Relaxed structures: P4mm PbTiO3(100) on P-4m2 AlGaAs2(001) [zincblende (100)]

2 cells of PbTiO3(100) on 2 of AlGaAs2(001), with [01-1] along [110]; the film is strained by +2.6% and −3.3% in the plane and +0.3% along its normal. The learned potential PET-MAD placed the film on the substrate, for up to three pairs of terminations. DFT then relaxed up to 6 Å on each side of the interface, with the rest of the substrate held and the rest of the film rigid, and the same atoms of each slab alone.

The interface (8 Al, 16 As, 8 Ga, 30 O, 10 Pb and 10 Ti atoms), relaxed in r2SCAN+rVV10:
82
Lattice="3.9959 3.9959 0 -3.9959 3.9959 0 0 0 53.76" pbc="T T F"
Ga 0 0 6.81
As -0.003 2.283 6.859
As 0 5.709 6.862
Al -1.999 5.991 8.353
Al 1.997 5.99 8.355
As -2.003 3.994 9.791
As 2.004 3.992 9.791
Ga 0 0 11.204
Ga 0 3.996 11.204
As 0 1.998 12.625
As 0 5.994 12.625
Al -1.998 1.998 14.04
Al 1.998 1.998 14.04
As -1.998 3.996 15.455
As 1.998 3.996 15.455
Ga 0 0 16.876
Ga 0 3.996 16.876
As 0 1.998 18.297
As 0 5.994 18.297
Al -1.998 1.998 19.712
Al 1.998 1.998 19.712
As -1.998 3.996 21.127
As 1.998 3.996 21.127
Ga 0 0.003 22.55
Ga 0 3.992 22.53
As -0.002 5.978 23.945
As 0 2.012 23.958
Al -1.99 5.978 25.371
Al 1.989 5.975 25.367
As -2.259 3.979 26.798
As 2.263 3.983 26.796
Ga 0 3.941 27.46
O 0.029 4.03 29.33
O -1.985 2.049 29.539
O 2.007 2.02 29.531
Ti -2.161 4.252 29.56
Ti 2.056 4.28 29.557
O -0.011 0.08 29.665
Pb -0.098 2.341 31.371
O -1.852 4.031 31.431
O 1.94 3.99 31.425
Pb -0.174 6.241 31.376
O -3.956 4.028 33.317
O -1.947 2.047 33.378
O 0.042 4.026 33.412
Ti -2.124 4.21 33.383
Ti 1.87 4.222 33.392
O -1.943 6.039 33.382
Pb -0.237 2.289 35.317
O -1.908 4.016 35.32
O 2.088 4.016 35.32
Pb -0.237 6.285 35.317
O -1.923 2.04 37.273
O -3.945 3.988 37.271
O 0.051 3.988 37.271
Ti -2.127 4.212 37.269
Ti 1.869 4.212 37.269
O -1.923 6.036 37.273
Pb -0.237 2.289 39.222
O -1.908 4.016 39.225
O 2.088 4.016 39.225
Pb -0.237 6.285 39.222
O -1.923 2.04 41.178
O -3.945 3.988 41.176
O 0.051 3.988 41.176
Ti -2.127 4.212 41.174
Ti 1.869 4.212 41.174
O -1.923 6.036 41.178
Pb -0.229 2.316 43.077
O -1.909 3.999 43.108
O 2.087 3.999 43.108
Pb -0.229 6.312 43.077
O -1.889 2.048 45.099
O -3.958 3.971 45.097
O 0.038 3.971 45.097
Ti -2.12 4.203 45.122
Ti 1.876 4.203 45.122
O -1.889 6.044 45.099
Pb -0.328 2.401 46.91
Pb -0.328 6.397 46.91
O -1.909 4.002 46.965
O 2.087 4.002 46.965

The strained slab of P4mm PbTiO3(100) alone (30 O, 10 Pb and 10 Ti atoms), relaxed in r2SCAN+rVV10:
50
Lattice="3.9959 3.9959 0 -3.9959 3.9959 0 0 0 30.72" pbc="T T F"
O -1.946 2.023 6.623
O -3.932 4.032 6.621
O 0.064 4.032 6.621
O -1.946 6.019 6.622
Ti -2.112 4.196 6.749
Ti 1.884 4.196 6.749
Pb -0.157 2.236 8.403
Pb -0.157 6.232 8.402
O -1.943 4.032 8.554
O 2.052 4.032 8.554
O -1.946 2.044 10.519
O -3.951 4.035 10.515
O 0.045 4.035 10.515
Ti -2.138 4.216 10.548
Ti 1.858 4.216 10.548
O -1.946 6.04 10.519
Pb -0.238 2.287 12.455
O -1.908 4.013 12.458
O 2.088 4.013 12.458
Pb -0.238 6.282 12.455
O -1.923 2.037 14.411
O -3.945 3.985 14.409
O 0.051 3.985 14.409
Ti -2.128 4.209 14.407
Ti 1.868 4.209 14.407
O -1.923 6.033 14.411
Pb -0.238 2.287 16.36
O -1.908 4.013 16.363
O 2.088 4.013 16.363
Pb -0.238 6.282 16.36
O -1.923 2.037 18.316
O -3.945 3.985 18.315
O 0.051 3.985 18.315
Ti -2.128 4.209 18.312
Ti 1.868 4.209 18.312
O -1.923 6.033 18.316
Pb -0.229 2.313 20.216
O -1.91 3.996 20.247
O 2.086 3.996 20.247
Pb -0.229 6.309 20.216
O -1.889 2.045 22.237
O -3.958 3.968 22.235
O 0.038 3.968 22.235
O -1.889 6.041 22.237
Ti -2.12 4.2 22.26
Ti 1.876 4.2 22.26
Pb -0.328 2.398 24.048
Pb -0.328 6.394 24.048
O -1.909 3.999 24.103
O 2.086 3.999 24.103

The interface (8 Al, 16 As, 8 Ga, 30 O, 10 Pb and 10 Ti atoms), relaxed in r2SCAN+rVV10:
82
Lattice="3.9959 3.9959 0 -3.9959 3.9959 0 0 0 53.76" pbc="T T F"
Ga 0 0 6.73
As -0.003 2.283 6.779
As 0 5.709 6.782
Al -1.999 5.991 8.274
Al 1.997 5.99 8.275
As -2.003 3.994 9.712
As 2.004 3.992 9.711
Ga 0 0 11.125
Ga 0 3.996 11.125
As 0 1.998 12.546
As 0 5.994 12.546
Al -1.998 1.998 13.961
Al 1.998 1.998 13.961
As -1.998 3.996 15.376
As 1.998 3.996 15.376
Ga 0 0 16.796
Ga 0 3.996 16.796
As 0 1.998 18.217
As 0 5.994 18.217
Al -1.998 1.998 19.632
Al 1.998 1.998 19.632
As -1.998 3.996 21.047
As 1.998 3.996 21.047
Ga 0 4.001 22.46
Ga 0 7.986 22.468
As -0.001 2.003 23.867
As 0 5.988 23.889
Al -1.985 2.025 25.292
Al 1.984 2.025 25.29
As -2.237 4.015 26.76
As 2.235 4.013 26.756
Ga -0.002 4.055 27.505
O 0.036 3.958 29.406
Pb -2.15 2.446 29.529
Pb 2.064 2.457 29.533
O 0.009 7.817 29.643
Ti -0.071 0.217 31.436
O 0.05 2.024 31.435
O -1.953 3.938 31.426
O 2.009 3.932 31.444
Ti -0.062 4.148 31.463
O 0.052 5.943 31.486
Pb -2.181 2.275 33.414
Pb 1.844 2.277 33.415
O -3.914 3.936 33.419
O 0.064 3.947 33.401
Ti -0.121 0.165 35.347
O -1.939 3.937 35.349
O 2.057 3.937 35.349
Ti -0.121 4.161 35.347
O 0.083 1.989 35.351
O 0.083 5.985 35.351
Pb -2.227 2.238 37.3
Pb 1.769 2.238 37.3
O -3.898 3.965 37.303
O 0.098 3.965 37.303
Ti -0.121 0.165 39.252
O 0.083 1.989 39.256
O -1.939 3.937 39.255
O 2.057 3.937 39.255
Ti -0.121 4.161 39.252
O 0.083 5.985 39.256
Pb -2.227 2.238 41.206
Pb 1.769 2.238 41.206
O -3.898 3.965 41.209
O 0.098 3.965 41.209
Ti -0.129 0.167 43.12
O 0.068 1.993 43.14
O -1.94 3.98 43.144
O 2.056 3.98 43.144
Ti -0.129 4.163 43.12
O 0.069 5.989 43.14
O -3.929 3.981 45.104
O 0.067 3.981 45.104
Pb -2.162 2.197 45.25
Pb 1.834 2.197 45.25
Ti -0.113 0.158 46.914
Ti -0.113 4.154 46.914
O 0.056 1.98 47.048
O -1.928 3.992 47.049
O 2.068 3.992 47.049
O 0.056 5.976 47.048

The strained slab of P4mm PbTiO3(100) alone (30 O, 10 Pb and 10 Ti atoms), relaxed in r2SCAN+rVV10:
50
Lattice="3.9959 3.9959 0 -3.9959 3.9959 0 0 0 30.72" pbc="T T F"
Pb 1.814 2.44 6.631
O 0.286 4.153 6.621
Pb 1.605 6.227 6.631
O -0.107 7.757 6.621
O -0.12 2.019 8.386
O -1.969 4.164 8.385
Ti -0.107 0.174 8.457
Ti -0.125 4.152 8.458
O 2.052 3.744 8.564
O 0.3 5.99 8.563
Pb -2.206 2.242 10.504
Pb 1.804 2.256 10.504
O 0.071 3.945 10.46
O -3.893 3.977 10.46
Ti -0.123 0.17 12.4
O 0.081 1.995 12.403
O -1.941 3.942 12.402
O 2.055 3.943 12.402
Ti -0.123 4.166 12.4
O 0.081 5.991 12.403
Pb -2.229 2.244 14.353
Pb 1.767 2.244 14.353
O -3.9 3.97 14.356
O 0.096 3.97 14.356
Ti -0.123 0.17 16.305
O 0.081 1.995 16.309
O -1.941 3.942 16.307
O 2.055 3.943 16.307
Ti -0.123 4.166 16.305
O 0.081 5.991 16.309
Pb -2.229 2.244 18.258
Pb 1.767 2.244 18.258
O -3.9 3.97 18.261
O 0.096 3.97 18.261
Ti -0.13 0.173 20.172
O 0.067 1.998 20.193
O -1.941 3.986 20.197
O 2.055 3.986 20.197
Ti -0.13 4.169 20.172
O 0.067 5.994 20.193
O -3.931 3.986 22.157
O 0.065 3.986 22.157
Pb -2.164 2.202 22.302
Pb 1.832 2.202 22.302
Ti -0.115 0.163 23.967
Ti -0.115 4.159 23.967
O 0.054 1.985 24.101
O -1.929 3.998 24.102
O 2.067 3.998 24.102
O 0.054 5.981 24.101
